Relaxed crystal structures

ScZr3MoTc7 (P3m1), relaxed in r2SCAN:
{"group": "P3m1", "cell": {"a": 5.26, "c": 8.571}, "sites": [["Sc", "1b", "1/3", "2/3", 0.062], ["Zr", "1b", "1/3", "2/3", 0.4339], ["Zr", "1c", "2/3", "1/3", 0.5658], ["Zr", "1c", "2/3", "1/3", 0.9433], ["Tc", "1a", 0, 0, 0.0001], ["Mo", "1a", 0, 0, 0.5031], ["Tc", "3d", 0.8287, 0.1713, 0.2509], ["Tc", "3d", 0.1724, 0.8276, 0.7519]]}

YZr3MoTc7 (P3m1), relaxed in r2SCAN:
{"group": "P3m1", "cell": {"a": 5.297, "c": 8.639}, "sites": [["Y", "1b", "1/3", "2/3", 0.062], ["Zr", "1b", "1/3", "2/3", 0.4375], ["Zr", "1c", "2/3", "1/3", 0.5668], ["Zr", "1c", "2/3", "1/3", 0.9405], ["Tc", "1a", 0, 0, 0.0007], ["Mo", "1a", 0, 0, 0.5056], ["Tc", "3d", 0.8288, 0.1712, 0.2558], ["Tc", "3d", 0.1719, 0.8281, 0.7492]]}

Zr2MoTc3 (Cmcm), relaxed in r2SCAN:
{"group": "Cmcm", "cell": {"a": 5.353, "b": 8.85, "c": 8.779}, "sites": [["Zr", "8f", 0, 0.3296, 0.0623], ["Tc", "4a", 0, 0, 0], ["Mo", "4c", 0, 0.8347, 0.25], ["Tc", "8g", 0.2394, 0.5852, 0.25]]}

MgZr3Tc8 (P3m1), relaxed in r2SCAN:
{"group": "P3m1", "cell": {"a": 5.199, "c": 8.601}, "sites": [["Mg", "1b", "1/3", "2/3", 0.062], ["Zr", "1b", "1/3", "2/3", 0.4285], ["Zr", "1c", "2/3", "1/3", 0.5606], ["Zr", "1c", "2/3", "1/3", 0.9388], ["Tc", "1a", 0, 0, -0.0042], ["Tc", "1a", 0, 0, 0.5009], ["Tc", "3d", 0.8287, 0.1713, 0.2467], ["Tc", "3d", 0.173, 0.827, 0.749]]}

Zr4MoTc7 (P-3m1), relaxed in PBEsol:
{"group": "P-3m1", "cell": {"a": 5.234, "c": 8.501}, "sites": [["Zr", "2d", "1/3", "2/3", 0.0584], ["Zr", "2d", "1/3", "2/3", 0.4353], ["Tc", "1a", 0, 0, 0], ["Mo", "1b", 0, 0, 0.5], ["Tc", "6i", 0.8283, 0.1717, 0.2497]]}

ScZr3MoTc7 (Cm), relaxed in r2SCAN:
{"group": "Cm", "cell": {"a": 8.941, "b": 5.277, "c": 8.701, "beta": 90}, "sites": [["Sc", "2a", 0.332, 0, 0.062], ["Zr", "2a", 0.3312, 0, 0.433], ["Zr", "2a", 0.6684, 0, 0.5601], ["Zr", "2a", 0.6686, 0, 0.9391], ["Tc", "2a", -0.0008, 0, 0.0017], ["Tc", "2a", -0.0009, 0, 0.4968], ["Tc", "2a", 0.8305, 0, 0.2485], ["Tc", "4b", 0.5857, 0.2409, 0.2487], ["Mo", "2a", 0.1681, 0, 0.7494], ["Tc", "4b", 0.4148, 0.2411, 0.749]]}

ScZr3MoTc7 (Pmm2), relaxed in r2SCAN:
{"group": "Pmm2", "cell": {"a": 4.561, "b": 3.191, "c": 13.557}, "sites": [["Tc", "1a", 0, 0, 0.0037], ["Mo", "1c", 0.5, 0, 0.4983], ["Zr", "1a", 0, 0, 0.3311], ["Zr", "1a", 0, 0, 0.665], ["Zr", "1c", 0.5, 0, 0.8372], ["Sc", "1c", 0.5, 0, 0.1639], ["Tc", "1d", 0.5, 0.5, 0], ["Tc", "1b", 0, 0.5, 0.4987], ["Tc", "1b", 0, 0.5, 0.1528], ["Tc", "1b", 0, 0.5, 0.8434], ["Tc", "1d", 0.5, 0.5, 0.6584], ["Tc", "1d", 0.5, 0.5, 0.3421]]}
